Relaxed structures: Fm-3m Na2S(111) on P-3m1 CaI2(0001)

1 cell of Na2S(111) on 1 of CaI2(0001), with [1-10] along [11-20]; the film is strained by −2.3% and −2.3% in the plane and +1.6% along its normal. The learned potential PET-MAD placed the film on the substrate, for up to three pairs of terminations. DFT then relaxed up to 6 Å on each side of the interface, with the rest of the substrate held and the rest of the film rigid, and the same atoms of each slab alone.

The interface (3 Ca, 6 I, 10 Na and 5 S atoms), relaxed in r2SCAN+rVV10:
24
Lattice="4.4726 0 0 -2.2363 3.8734 0 0 0 50.4" pbc="T T F"
I 2.234 1.289 6.588
Ca 2.233 3.868 8.354
I -0.001 2.583 10.131
I 2.236 1.291 13.595
Ca 0 0 15.374
I 0 2.582 17.154
I 2.222 1.268 20.571
Ca 2.221 3.85 22.339
I -0.015 2.558 24.115
Na 2.205 1.264 26.778
S 2.205 3.846 27.683
Na -0.031 2.554 28.683
Na 2.206 3.846 30.521
S -0.03 2.554 31.508
Na 2.206 1.263 32.478
Na -0.03 2.554 34.335
S 2.206 1.262 35.306
Na 2.206 3.845 36.276
Na 2.206 1.263 38.133
S 2.206 3.845 39.104
Na -0.035 2.551 40.07
Na 2.218 3.851 41.911
S -0.021 2.556 42.918
Na 2.213 1.263 43.824

The strained slab of Fm-3m Na2S(111) alone (10 Na and 5 S atoms), relaxed in r2SCAN+rVV10:
15
Lattice="4.4726 0 0 -2.2363 3.8734 0 0 0 30.24" pbc="T T F"
Na 2.205 1.256 6.611
S 2.207 3.838 7.517
Na -0.03 2.545 8.529
Na 2.206 3.845 10.35
S -0.03 2.552 11.323
Na 2.204 1.261 12.283
Na -0.032 2.552 14.14
S 2.204 1.261 15.111
Na 2.204 3.843 16.081
Na 2.204 1.261 17.938
S 2.204 3.843 18.909
Na -0.037 2.549 19.875
Na 2.216 3.849 21.716
S -0.022 2.554 22.723
Na 2.211 1.261 23.629
